Relaxed point defects in GeSi4ClH2 (C2/m)

Each is one defect in a periodic cell, named by the atoms that it adds and removes. Nearby atoms may have rearranged, and its site needn't be the most stable one. Unless it was free, the lattice is the bulk crystal's, which may come from another functional.

Si in place of one H atom (Cl6Ge6H11Si25, charge +2, atomic moments summing to 0.5 μB), loosely relaxed in r2SCAN+rVV10:
48
Lattice="0.4606 -3.8835 -9.3881 -8.4995 -5.8252 -0.1276 -8.4995 5.8252 -0.1276" pbc="T T T"
Si -12.959 -5.809 -9.407
Si -12.987 -1.95 -9.424
Si -4.44 -3.885 -9.303
Ge -8.504 -1.97 -8.357
Ge -8.45 1.93 -8.436
Si -9.85 -7.81 -8.347
Ge -8.551 -5.792 -8.332
Si -9.847 0.019 -8.349
Si -9.934 -3.865 -8.166
Si -13.938 -1.953 -7.251
Si -5.483 -3.893 -7.179
Si -5.409 0.014 -7.108
Si -6.735 -5.854 -6.766
Si -6.708 -1.915 -6.765
Si -6.727 1.932 -6.79
Cl -10.736 -3.836 -6.255
Cl -10.773 0.124 -6.292
H -12.845 -1.932 -6.241
Cl -2.263 -2.172 -6.147
H -4.323 0.002 -6.088
Si -3.644 -3.935 -5.558
H -7.383 1.933 -5.45
H -7.299 -5.801 -5.389
H -7.306 -1.967 -5.401
H -9.236 -5.835 -4.248
H -9.164 -1.922 -4.188
H -9.173 1.944 -4.179
H -12.248 -3.895 -3.599
H -12.179 0.113 -3.604
H -3.699 -2.027 -3.49
Cl -14.34 -1.941 -3.515
Cl -6.024 -3.816 -3.424
Cl -5.918 -0.027 -3.343
Si -9.846 -5.821 -2.885
Si -9.846 -1.939 -2.859
Si -9.795 1.946 -2.818
Si -11.146 -3.886 -2.6
Si -2.617 -1.955 -2.45
Si -11.107 0.022 -2.542
Si -6.724 -3.868 -1.456
Si -6.65 3.897 -1.479
Si -6.725 -0.008 -1.433
Ge -8.048 -5.837 -1.318
Ge -8.109 -1.938 -1.209
Ge -8.033 1.976 -1.225
Si -12.114 0.01 -0.395
Si -3.639 -1.966 -0.309
Si -3.63 1.957 -0.31

Si in place of one Cl atom (Cl5Ge6H12Si25, charge +1), loosely relaxed in r2SCAN+rVV10:
48
Lattice="0.4606 -3.8835 -9.3881 -8.4995 -5.8252 -0.1276 -8.4995 5.8252 -0.1276" pbc="T T T"
Si -12.968 -5.794 -9.514
Si -12.913 -1.964 -9.441
Si -4.401 -3.878 -9.276
Ge -8.364 -5.802 -8.494
Si -9.795 -7.69 -8.323
Ge -8.57 1.912 -8.333
Ge -8.577 -2.019 -8.217
Si -9.953 -4.065 -8.056
Si -9.929 -0.042 -8.122
Si -13.877 -1.965 -7.284
Si -5.462 0.062 -7.268
Si -5.347 -3.857 -7.108
Si -6.632 -5.819 -6.834
Si -6.652 -1.937 -6.75
Si -6.731 1.975 -6.83
H -12.779 -2.108 -6.275
H -4.208 0.386 -6.279
Cl -2.104 -1.44 -6.154
Cl -10.786 -0.001 -6.224
H -4.246 -3.816 -6.106
Si -11.02 -4.963 -5.953
H -7.319 -5.835 -5.509
H -7.243 1.907 -5.433
H -7.117 -1.867 -5.337
H -9.226 -1.964 -4.267
H -9.109 -5.775 -4.144
H -9.097 1.948 -4.123
Cl -14.666 -1.978 -3.561
H -12.238 -3.715 -3.493
H -12.2 -0.058 -3.526
Cl -5.892 -4.025 -3.416
H -3.711 -1.993 -3.415
Cl -5.8 0.165 -3.379
Si -9.764 -1.928 -2.872
Si -9.847 -5.789 -2.835
Si -9.793 1.935 -2.801
Si -11.106 -3.825 -2.533
Si -11.08 -0.012 -2.546
Si -2.599 -1.95 -2.423
Si -6.641 -3.92 -1.48
Si -6.61 0.047 -1.462
Ge -7.929 -1.923 -1.359
Si -6.786 3.872 -1.449
Ge -8.093 -5.796 -1.196
Ge -8.096 1.89 -1.119
Si -12.051 -0.021 -0.388
Si -3.57 -1.952 -0.258
Si -3.597 1.972 -0.257

Si in place of one Cl atom (Cl5Ge6H12Si25, charge +3), loosely relaxed in r2SCAN+rVV10:
48
Lattice="0.4606 -3.8835 -9.3881 -8.4995 -5.8252 -0.1276 -8.4995 5.8252 -0.1276" pbc="T T T"
Si -12.951 -5.776 -9.476
Si -12.96 -1.962 -9.498
Si -4.457 -3.908 -9.212
Ge -8.494 -5.814 -8.294
Ge -8.495 -1.926 -8.27
Ge -8.655 1.925 -8.312
Si -9.926 -7.702 -8.075
Si -9.945 -3.867 -8.084
Si -9.967 -0.071 -8.108
Si -14.065 -1.99 -7.431
Si -5.544 0.069 -7.273
Si -5.343 -3.876 -7.016
Si -6.828 1.948 -6.756
Si -6.655 -5.804 -6.69
Si -6.645 -1.946 -6.678
H -12.561 -2.664 -6.462
H -12.539 -5.085 -6.443
Si -11.502 -3.861 -6.278
Cl -10.898 -0.223 -6.251
Cl -2.343 -1.74 -6.085
H -4.257 -3.882 -6
H -7.247 -5.952 -5.333
H -7.21 -1.818 -5.307
H -7.304 1.953 -5.344
H -11.171 -3.848 -4.804
H -9.182 -5.756 -4.183
H -9.176 -2.058 -4.191
H -9.109 1.977 -4.163
H -12.244 0.011 -3.577
Cl -14.413 -1.988 -3.482
Cl -6.05 -3.915 -3.407
H -3.762 -2.008 -3.419
Cl -5.752 0.146 -3.283
Si -9.849 -5.902 -2.857
Si -9.799 -1.889 -2.845
Si -9.799 1.942 -2.839
Si -11.13 0.025 -2.593
Si -2.665 -1.997 -2.415
Si -10.834 -3.891 -2.245
Si -6.765 -3.888 -1.47
Si -6.749 3.858 -1.459
Si -6.65 0.056 -1.414
Ge -8.126 -5.82 -1.159
Ge -8.044 -1.897 -1.185
Ge -8.096 1.919 -1.171
Si -12.049 0.011 -0.416
Si -3.607 -1.951 -0.242
Si -3.637 1.938 -0.172

Si in place of one Cl atom (Cl5Ge6H12Si25, charge -1), loosely relaxed in r2SCAN+rVV10:
48
Lattice="0.4606 -3.8835 -9.3881 -8.4995 -5.8252 -0.1276 -8.4995 5.8252 -0.1276" pbc="T T T"
Si -12.949 -1.997 -9.489
Si -13.009 -5.859 -9.383
Si -4.456 -3.902 -9.295
Ge -8.573 -2.001 -8.419
Ge -8.49 1.937 -8.432
Ge -8.568 -5.782 -8.276
Si -9.878 -0.008 -8.25
Si -9.876 -7.781 -8.154
Si -10.063 -3.829 -8.064
Si -13.919 -2.106 -7.347
Si -5.457 -3.884 -7.151
Si -5.242 -0.1 -7.005
Si -6.74 -1.915 -6.908
Si -6.675 1.746 -6.887
Si -6.631 -5.901 -6.804
H -12.525 -2.331 -6.392
Cl -10.7 0.075 -6.323
H -4.357 -3.817 -6.149
Cl -2.107 -1.995 -6.07
H -11.971 -4.743 -6.003
Si -11.177 -3.411 -5.971
H -7.34 -1.977 -5.539
H -7.311 1.872 -5.541
H -7.173 -5.919 -5.415
H -9.288 -5.779 -4.241
H -9.243 1.91 -4.222
H -9.1 -1.982 -4.122
Cl -14.463 -1.999 -3.591
H -12.205 -0.027 -3.599
H -3.707 -1.969 -3.456
H -12.301 -3.903 -3.388
Cl -5.991 -3.777 -3.418
Cl -5.951 -0.05 -3.4
Si -9.852 -5.828 -2.857
Si -9.831 1.91 -2.852
Si -9.819 -1.962 -2.816
Si -11.135 -0.033 -2.561
Si -11.13 -3.892 -2.474
Si -2.627 -1.968 -2.433
Si -6.726 -3.858 -1.461
Si -6.671 3.858 -1.479
Si -6.695 -0.003 -1.448
Ge -8.039 -5.836 -1.296
Ge -8.067 1.937 -1.256
Ge -8.097 -1.914 -1.151
Si -12.117 -0.075 -0.412
Si -3.612 -1.964 -0.278
Si -3.602 1.937 -0.188

Si in place of one Cl atom (Cl5Ge6H12Si25, charge -3), loosely relaxed in r2SCAN+rVV10:
48
Lattice="0.4606 -3.8835 -9.3881 -8.4995 -5.8252 -0.1276 -8.4995 5.8252 -0.1276" pbc="T T T"
Si -13.025 -5.846 -9.394
Si -13.06 -1.942 -9.416
Si -4.489 -3.85 -9.331
Ge -8.661 -5.732 -8.375
Ge -8.667 -2.02 -8.413
Ge -8.521 1.945 -8.393
Si -9.929 0.015 -8.266
Si -9.914 -7.772 -8.245
Si -10.129 -3.874 -8.024
Si -5.572 -3.866 -7.219
Si -13.818 -1.929 -7.191
Si -6.757 -5.909 -6.953
Si -6.782 -1.84 -6.969
Si -5.303 -0.031 -7.037
Si -6.632 1.928 -6.93
Cl -10.697 0.053 -6.308
H -4.474 -3.846 -6.209
Cl -2.163 -2.031 -6.152
H -11.654 -5.054 -5.884
H -11.696 -2.779 -5.808
Si -10.695 -3.903 -5.728
H -7.325 -5.833 -5.57
H -7.367 -1.914 -5.592
H -7.278 1.932 -5.576
H -9.131 -6.04 -4.174
H -9.168 -1.711 -4.181
H -9.324 1.923 -4.212
Cl -14.502 -1.951 -3.6
H -12.241 0.03 -3.554
H -12.284 -3.902 -3.499
Cl -6.107 -3.834 -3.514
H -3.707 -1.938 -3.439
Cl -5.99 -0.003 -3.413
Si -9.802 -5.862 -2.86
Si -9.843 -1.882 -2.865
Si -9.878 1.93 -2.826
Si -11.065 -3.886 -2.65
Si -11.197 0.004 -2.487
Si -2.651 -1.937 -2.385
Si -6.729 -3.85 -1.485
Si -6.747 0.01 -1.454
Si -6.686 3.876 -1.469
Ge -8.054 -5.827 -1.239
Ge -8.129 -1.925 -1.208
Ge -8.106 1.963 -1.24
Si -12.199 0 -0.352
Si -3.694 -1.953 -0.265
Si -3.609 1.965 -0.314

Si in place of one Cl atom (Cl5Ge6H12Si25, charge +2, atomic moments summing to 0.4 μB), loosely relaxed in r2SCAN+rVV10:
48
Lattice="0.4606 -3.8835 -9.3881 -8.4995 -5.8252 -0.1276 -8.4995 5.8252 -0.1276" pbc="T T T"
Si -12.974 -1.998 -9.509
Si -13.004 -5.84 -9.385
Si -4.481 -3.943 -9.232
Ge -8.532 -1.965 -8.388
Ge -8.574 1.917 -8.363
Ge -8.555 -5.824 -8.224
Si -9.922 -0.055 -8.165
Si -9.919 -7.769 -8.066
Si -9.981 -3.825 -8.092
Si -14.025 -2.088 -7.42
Si -5.54 -0.125 -7.159
Si -5.413 -3.941 -7.053
Si -6.782 -2.053 -6.775
Si -6.771 1.813 -6.782
Si -6.654 -5.908 -6.694
H -12.518 -2.393 -6.571
Cl -10.746 -0.106 -6.252
Si -11.412 -3.553 -6.226
H -12.313 -4.763 -6.125
Cl -2.285 -1.863 -6.053
H -4.327 -3.868 -6.041
H -7.399 -2.01 -5.418
H -7.331 1.934 -5.409
H -7.185 -6.042 -5.309
H -10.985 -3.069 -4.862
H -9.291 -5.719 -4.225
H -9.258 1.918 -4.223
H -9.108 -2.033 -4.088
H -12.247 -0.048 -3.564
Cl -14.292 -2.083 -3.482
Cl -6.029 -3.817 -3.408
H -3.776 -1.985 -3.413
Cl -5.843 0.012 -3.324
Si -9.872 -5.891 -2.862
Si -9.848 1.917 -2.855
Si -9.797 -1.896 -2.775
Si -11.165 -0.01 -2.543
Si -2.68 -2 -2.409
Si -10.858 -3.896 -2.208
Si -6.764 -3.883 -1.475
Si -6.695 3.818 -1.474
Si -6.68 0.016 -1.428
Ge -8.081 -5.849 -1.231
Ge -8.093 1.913 -1.249
Ge -8.074 -1.921 -1.099
Si -12.102 -0.057 -0.376
Si -3.62 -1.976 -0.236
Si -3.653 1.913 -0.145

Si in place of one Cl atom (Cl5Ge6H12Si25, charge -2, atomic moments summing to 0.4 μB), loosely relaxed in r2SCAN+rVV10:
48
Lattice="0.4606 -3.8835 -9.3881 -8.4995 -5.8252 -0.1276 -8.4995 5.8252 -0.1276" pbc="T T T"
Si -13.009 -5.832 -9.414
Si -13.022 -1.943 -9.411
Si -4.474 -3.87 -9.318
Ge -8.615 -5.749 -8.372
Ge -8.618 -2.009 -8.382
Ge -8.501 1.944 -8.405
Si -9.893 -7.768 -8.216
Si -9.901 0.007 -8.239
Si -10.099 -3.879 -8.083
Si -5.515 -3.877 -7.188
Si -13.822 -1.953 -7.192
Si -5.304 -0.011 -7.065
Si -6.725 -5.894 -6.906
Si -6.737 -1.871 -6.913
Si -6.642 1.921 -6.904
Cl -10.692 0.035 -6.295
H -4.413 -3.865 -6.185
Cl -2.162 -1.995 -6.137
H -11.876 -5.105 -5.922
Si -10.92 -3.89 -5.865
H -11.893 -2.692 -5.891
H -7.287 1.917 -5.554
H -7.308 -5.825 -5.53
H -7.314 -1.925 -5.534
H -9.197 -5.887 -4.208
H -9.193 -1.857 -4.199
H -9.259 1.939 -4.203
Cl -14.521 -1.972 -3.592
H -12.221 0.02 -3.613
H -12.305 -3.877 -3.485
Cl -6.024 -3.826 -3.455
H -3.713 -1.948 -3.442
Cl -5.961 0.006 -3.418
Si -9.834 -5.829 -2.861
Si -9.849 -1.91 -2.861
Si -9.853 1.934 -2.835
Si -11.123 -3.877 -2.584
Si -11.179 0.007 -2.546
Si -2.641 -1.942 -2.408
Si -6.718 -3.848 -1.463
Si -6.718 0.009 -1.464
Si -6.704 3.875 -1.47
Ge -8.057 -5.814 -1.26
Ge -8.112 -1.917 -1.219
Ge -8.097 1.944 -1.226
Si -12.176 -0.003 -0.404
Si -3.647 -1.953 -0.264
Si -3.609 1.957 -0.267

H in place of one Ge atom (Cl6Ge5H13Si24, charge +1), loosely relaxed in r2SCAN+rVV10:
48
Lattice="0.4606 -3.8835 -9.3881 -8.4995 -5.8252 -0.1276 -8.4995 5.8252 -0.1276" pbc="T T T"
Si -12.931 -5.765 -9.398
Si -12.926 -1.887 -9.387
Si -4.356 -3.81 -9.278
Si -9.488 -7.897 -8.809
Ge -8.43 -5.778 -8.541
Ge -8.46 -2.085 -8.294
Si -9.923 -3.954 -8.18
Si -9.787 -0.159 -7.987
H -8.391 0.997 -7.805
Si -14.23 -2.119 -7.396
Si -5.457 -0.098 -7.162
Si -5.338 -3.955 -7.122
Si -7.014 1.656 -7.002
Si -6.737 -5.857 -6.878
Cl -1.431 -2.699 -6.733
Si -6.664 -2.067 -6.743
Cl -10.681 -4.047 -6.256
H -13.342 -2.506 -6.25
H -4.253 -3.98 -6.1
Cl -10.662 -0.171 -6.142
H -4.532 0.144 -6.019
H -7.62 1.676 -5.64
H -7.384 -5.814 -5.535
H -7.23 -2.009 -5.366
H -9.194 -1.782 -4.265
H -9.012 -5.77 -4.063
H -9.15 2.028 -4.112
H -12.142 -3.631 -3.781
H -12.193 0.098 -3.529
Cl -5.927 -3.856 -3.412
Cl -5.784 0.322 -3.409
H -3.71 -1.837 -3.25
Cl -14.866 -1.461 -3.307
Si -9.766 -1.819 -2.889
Si -9.802 -5.673 -2.802
Si -9.792 2.027 -2.763
Si -11.13 -3.739 -2.698
Si -11.097 0.083 -2.519
Si -2.536 -1.834 -2.33
Si -6.635 -3.693 -1.475
Si -6.557 0.197 -1.487
Ge -7.939 -1.714 -1.369
Ge -8.035 2.051 -1.151
Si -6.881 4.142 -1.173
Ge -8.288 -5.389 -0.929
Si -12.096 0.057 -0.372
Si -3.551 2.012 -0.405
Si -3.472 -1.846 -0.153

H in place of one Ge atom (Cl6Ge5H13Si24, charge +3), loosely relaxed in r2SCAN+rVV10:
48
Lattice="0.4606 -3.8835 -9.3881 -8.4995 -5.8252 -0.1276 -8.4995 5.8252 -0.1276" pbc="T T T"
Si -12.888 -5.828 -9.337
Si -12.865 -1.944 -9.326
Si -4.48 -3.875 -9.151
H -16.114 -3.856 -8.948
Ge -8.373 -5.801 -8.337
Ge -8.409 -2.003 -8.34
Si -10.096 -7.358 -8.11
Si -9.871 -3.913 -8.115
Si -10.129 -0.433 -8.124
Si -14.006 -1.98 -7.259
Si -6.909 1.954 -7.341
Si -5.54 0.038 -7.148
Si -5.402 -3.871 -6.962
Si -6.688 -5.826 -6.664
Si -6.72 -1.939 -6.669
H -8.211 1.969 -6.61
Cl -10.601 -3.931 -6.188
H -13.078 -2.38 -6.163
Cl -10.707 -0.042 -6.237
Cl -2.186 -1.885 -6.089
H -4.288 -3.853 -5.98
H -4.619 0.428 -6.041
H -7.354 -5.892 -5.333
H -7.376 -1.875 -5.334
H -9.153 -1.965 -4.155
H -9.183 1.965 -4.172
H -8.838 -5.814 -3.796
H -12.114 -3.993 -3.508
Cl -14.39 -1.948 -3.487
H -12.192 -0.04 -3.496
H -3.611 -1.793 -3.392
Cl -5.812 -3.891 -3.339
Cl -5.826 0.033 -3.318
Si -9.772 -1.935 -2.798
Si -9.797 1.93 -2.812
Si -9.743 -5.82 -2.595
Si -11.042 -3.879 -2.483
Si -11.084 -0.014 -2.502
Si -2.545 -1.936 -2.363
Si -6.539 -3.8 -1.416
Si -6.629 0.011 -1.416
Si -6.572 3.795 -1.42
Ge -7.804 -5.817 -1.189
Ge -7.99 -1.93 -1.226
Ge -8.023 1.927 -1.227
Si -3.606 -1.875 -0.259
Si -12.038 -0.011 -0.335
Si -3.597 1.888 -0.243

H in place of one Ge atom (Cl6Ge5H13Si24, charge -1), loosely relaxed in r2SCAN+rVV10:
48
Lattice="0.4606 -3.8835 -9.3881 -8.4995 -5.8252 -0.1276 -8.4995 5.8252 -0.1276" pbc="T T T"
Si -13.021 -5.825 -9.388
Si -13.04 -1.942 -9.41
Si -4.415 -3.89 -9.315
Si -9.597 -7.892 -8.622
Si -9.653 0.129 -8.592
Ge -8.531 -5.771 -8.492
Ge -8.548 -1.976 -8.473
Si -9.945 -3.881 -8.215
H -7.701 1.914 -7.401
Si -5.437 -3.878 -7.174
Si -13.869 -1.874 -7.198
Si -5.362 -0.07 -7.054
Si -6.765 -5.806 -6.88
Si -6.771 -1.957 -6.873
Cl -10.232 0.27 -6.557
Cl -1.578 -2.314 -6.457
Si -6.486 1.943 -6.539
Cl -10.751 -3.917 -6.282
H -12.764 -1.655 -6.222
H -4.366 -3.871 -6.133
H -4.247 -0.314 -6.096
H -7.37 -5.751 -5.517
H -7.364 -2.019 -5.504
H -6.952 1.968 -5.129
H -9.297 -1.881 -4.231
H -9.282 1.875 -4.217
H -8.965 -5.822 -3.813
H -12.223 -3.728 -3.661
H -3.689 -2.098 -3.592
H -12.221 -0.002 -3.571
Cl -5.716 -0.032 -3.402
Cl -14.759 -1.568 -3.297
Cl -6.149 -4.07 -3.24
Si -9.835 -1.92 -2.838
Si -9.832 1.923 -2.831
Si -11.19 -3.841 -2.595
Si -2.694 -1.989 -2.487
Si -11.161 -0.002 -2.521
Si -1.424 -0.004 -2.542
Si -6.607 0.002 -1.514
Si -6.929 -4.02 -1.272
Ge -8.008 -1.892 -1.307
Ge -8.016 1.896 -1.288
Si -6.952 4.03 -1.192
Ge -8.674 -5.814 -0.587
Si -12.179 0.003 -0.374
Si -3.63 -1.995 -0.313
Si -3.614 1.974 -0.291

H in place of one Ge atom (Cl6Ge5H13Si24, charge -3), loosely relaxed in r2SCAN+rVV10:
48
Lattice="0.4606 -3.8835 -9.3881 -8.4995 -5.8252 -0.1276 -8.4995 5.8252 -0.1276" pbc="T T T"
Si -12.92 -5.857 -9.454
Si -12.922 -1.903 -9.483
Si -4.511 -3.888 -9.367
Ge -8.729 -6.058 -8.412
Ge -8.722 -1.717 -8.407
Si -9.726 0.587 -8.267
Si -9.78 -3.885 -8.231
Si -1.241 -2.523 -8.136
Si -13.899 -1.891 -7.331
H -7.912 1.932 -7.347
Si -5.561 -3.888 -7.24
Si -5.397 -0.044 -7.173
Si -6.832 -5.862 -6.954
Si -6.825 -1.912 -6.946
Si -6.561 1.948 -6.698
Cl -10.674 -3.898 -6.296
H -12.821 -1.776 -6.308
Cl -10.647 0.159 -6.293
H -4.509 -3.896 -6.185
Cl -2.181 -2.094 -6.176
H -4.331 -0.152 -6.138
H -7.298 -5.872 -5.533
H -7.293 -1.921 -5.526
H -6.819 1.969 -5.233
H -9.256 -1.962 -4.189
H -9.223 1.967 -4.179
H -9.076 -5.82 -4.086
H -12.141 -3.969 -3.584
Cl -14.4 -1.859 -3.486
H -3.638 -1.87 -3.455
H -12.156 0.014 -3.532
Cl -5.953 -3.913 -3.41
Cl -6.008 -0.044 -3.404
Si -9.825 -1.974 -2.809
Si -9.807 1.978 -2.807
Si -9.692 -5.826 -2.722
Si -11.101 -3.944 -2.516
Si -11.079 0.005 -2.505
Si -2.595 -1.888 -2.391
Si -6.738 -3.994 -1.434
Si -6.788 -0.006 -1.443
Si -6.735 4.008 -1.404
Ge -8.07 -2.007 -1.195
Ge -8.055 2.009 -1.191
Ge -8.191 -5.814 -0.837
Si -12.068 0.002 -0.348
Si -3.545 -1.888 -0.22
Si -3.558 1.884 -0.221

H in place of one Ge atom (Cl6Ge5H13Si24, charge +2, atomic moments summing to 0.4 μB), loosely relaxed in r2SCAN+rVV10:
48
Lattice="0.4606 -3.8835 -9.3881 -8.4995 -5.8252 -0.1276 -8.4995 5.8252 -0.1276" pbc="T T T"
Si -12.897 -5.819 -9.353
Si -12.86 -1.949 -9.351
Si -4.391 -3.917 -9.163
H -16.253 -3.821 -9.048
Ge -8.352 -5.759 -8.335
Ge -8.446 -2.006 -8.308
Si -10.04 -7.345 -8.072
Si -9.881 -3.893 -8.1
Si -9.868 -0.132 -8.052
Si -7.024 1.958 -7.459
Si -14.058 -2.017 -7.325
Si -5.621 0.049 -7.205
Si -5.333 -3.881 -6.991
H -8.352 1.99 -6.765
Si -6.644 -5.818 -6.687
Si -6.696 -1.983 -6.712
Cl -10.617 -3.947 -6.172
H -13.186 -2.49 -6.212
Cl -10.7 -0.147 -6.162
H -4.751 0.539 -6.098
H -4.231 -3.878 -5.992
Cl -2.177 -1.797 -6.044
H -7.302 -5.87 -5.353
H -7.298 -1.926 -5.349
H -9.149 -1.97 -4.138
H -9.168 1.949 -4.145
H -8.954 -5.818 -3.869
Cl -14.435 -1.953 -3.516
H -12.176 -0.03 -3.466
H -12.138 -3.927 -3.434
Cl -5.846 -3.896 -3.369
H -3.637 -1.899 -3.292
Cl -5.796 0.027 -3.318
Si -9.755 -1.931 -2.776
Si -9.761 1.921 -2.776
Si -9.782 -5.834 -2.617
Si -11.067 -0.011 -2.475
Si -11.036 -3.865 -2.436
Si -2.545 -1.972 -2.283
Si -6.528 -3.814 -1.421
Si -6.572 0.001 -1.398
Si -6.576 3.784 -1.427
Ge -7.818 -5.819 -1.242
Ge -7.961 -1.928 -1.223
Ge -7.995 1.902 -1.176
Si -12.039 -0.017 -0.32
Si -3.577 1.906 -0.192
Si -3.521 -1.952 -0.139

H in place of one Ge atom (Cl6Ge5H13Si24, charge -2, atomic moments summing to 0.5 μB), loosely relaxed in r2SCAN+rVV10:
48
Lattice="0.4606 -3.8835 -9.3881 -8.4995 -5.8252 -0.1276 -8.4995 5.8252 -0.1276" pbc="T T T"
Si -12.946 -1.92 -9.494
Si -12.879 -5.873 -9.409
Si -4.539 -3.885 -9.359
Ge -8.709 -6.053 -8.454
Ge -8.694 -1.715 -8.371
Si -1.169 -2.659 -8.278
Si -9.812 -3.884 -8.224
Si -9.903 0.474 -8.204
Si -13.928 -1.902 -7.345
H -7.887 1.812 -7.268
Si -5.566 -3.885 -7.224
Si -5.345 -0.064 -7.127
Si -6.84 -5.861 -6.958
Si -6.808 -1.9 -6.902
Si -6.527 1.922 -6.658
Cl -10.665 -3.921 -6.289
H -12.842 -1.828 -6.329
Cl -10.781 0.086 -6.282
H -4.506 -3.868 -6.177
Cl -1.888 -2.277 -6.243
H -4.276 -0.194 -6.095
H -7.339 -5.88 -5.55
H -7.291 -1.907 -5.488
H -6.742 1.984 -5.189
H -9.28 -1.937 -4.227
H -9.208 1.975 -4.16
H -9.033 -5.828 -4.077
H -12.168 -3.945 -3.609
H -3.629 -1.832 -3.475
H -12.178 0.046 -3.534
Cl -5.956 -3.892 -3.442
Cl -14.493 -1.751 -3.415
Cl -5.988 0.03 -3.39
Si -9.838 -1.95 -2.843
Si -9.818 1.992 -2.801
Si -9.701 -5.804 -2.74
Si -11.111 -3.924 -2.559
Si -11.094 0.019 -2.515
Si -2.595 -1.871 -2.401
Si -6.724 -3.905 -1.479
Si -6.794 0.042 -1.451
Si -6.745 4.028 -1.313
Ge -8.077 -1.945 -1.24
Ge -8.08 2.043 -1.174
Ge -8.188 -5.685 -0.87
Si -12.076 0.005 -0.358
Si -3.611 -1.901 -0.257
Si -3.543 1.836 -0.255

H in place of one Si atom (Cl6Ge6H13Si23, charge +1), loosely relaxed in r2SCAN+rVV10:
48
Lattice="0.4606 -3.8835 -9.3881 -8.4995 -5.8252 -0.1276 -8.4995 5.8252 -0.1276" pbc="T T T"
Si -12.904 -1.938 -9.374
Si -12.938 -5.825 -9.328
Si -4.4 -3.898 -9.207
Ge -0.156 -3.808 -8.397
Ge -8.483 -5.755 -8.32
Ge -8.432 -1.978 -8.317
Si -9.889 -7.652 -8.086
Si -9.889 -3.847 -8.113
Si -9.791 -0.044 -8.042
H -15.398 -2.914 -7.772
Si -14.181 -2.025 -7.39
Si -5.475 -0.078 -7.072
Si -5.353 -3.943 -7.044
H -6.549 0.977 -7.042
Si -6.706 -5.823 -6.734
Si -6.672 -2.048 -6.717
H -13.529 -2.758 -6.273
Cl -10.672 -3.832 -6.192
Cl -10.623 -0.051 -6.151
Cl -2.195 -1.897 -6.058
H -4.264 -3.965 -6.032
H -4.491 0.212 -5.998
H -7.287 -5.861 -5.363
H -7.303 -2.041 -5.366
H -9.19 -5.826 -4.158
H -9.174 -1.936 -4.128
H -9.194 1.933 -4.136
H -12.179 -3.903 -3.456
Cl -14.351 -1.958 -3.461
H -12.187 0.013 -3.465
Cl -5.881 -3.831 -3.38
H -3.69 -1.94 -3.269
Cl -5.861 0.011 -3.333
Si -9.791 -5.822 -2.793
Si -9.79 -1.934 -2.77
Si -9.781 1.928 -2.765
Si -11.072 -3.882 -2.461
Si -11.092 -0.003 -2.457
Si -2.553 -1.948 -2.309
Si -6.61 -3.83 -1.44
Si -6.617 -0.002 -1.4
Si -6.625 3.856 -1.408
Ge -7.948 -5.807 -1.252
Ge -8.015 -1.923 -1.183
Ge -7.999 1.931 -1.188
Si -12.079 -0.011 -0.306
Si -3.574 1.938 -0.186
Si -3.511 -1.926 -0.147

H in place of one Si atom (Cl6Ge6H13Si23, charge +3), loosely relaxed in r2SCAN+rVV10:
48
Lattice="0.4606 -3.8835 -9.3881 -8.4995 -5.8252 -0.1276 -8.4995 5.8252 -0.1276" pbc="T T T"
Si -12.941 -5.791 -9.45
Si -12.962 -1.965 -9.457
H -6.292 -3.916 -8.66
Ge -8.602 -5.895 -8.426
Ge -8.591 -1.88 -8.392
Ge -8.451 1.934 -8.439
Si -9.928 -7.881 -8.199
Si -9.883 -3.885 -8.208
Si -9.93 0.097 -8.176
H -4.411 -3.927 -7.284
Si -13.896 -1.949 -7.271
Si -5.88 -3.904 -7.059
Si -5.368 0.006 -7.141
Si -6.883 -6.005 -6.753
Si -6.836 -1.778 -6.752
Si -6.68 1.929 -6.839
Cl -10.678 -3.89 -6.301
H -12.797 -1.902 -6.273
Cl -10.819 0.112 -6.325
Cl -2.327 -2.073 -6.223
H -4.291 -0.02 -6.118
H -7.278 1.915 -5.471
H -7.538 -6.095 -5.419
H -7.438 -1.678 -5.396
H -9.117 -5.846 -4.298
H -9.006 -1.779 -4.285
H -8.954 1.822 -4.265
H -12.147 -3.778 -3.657
Cl -14.336 -1.971 -3.568
H -12.13 0.013 -3.627
Cl -5.857 -3.866 -3.48
H -3.651 -2.057 -3.506
Si -9.757 -5.828 -2.952
Si -9.686 -1.857 -2.963
Si -9.662 1.871 -2.954
Si -10.969 -3.815 -2.747
Si -2.469 -2.012 -2.601
Si -11.046 0.01 -2.609
Si -6.614 -3.923 -1.554
Si -6.604 3.924 -1.533
Ge -8.024 -5.827 -1.322
Ge -8.022 -2.044 -1.264
Ge -8.015 2.047 -1.232
Cl -4.654 0.015 -0.974
Si -6.883 -0.003 -0.872
Si -11.857 -3.6 -0.577
Si -3.363 -2.23 -0.431
Si -12.021 0.008 -0.449
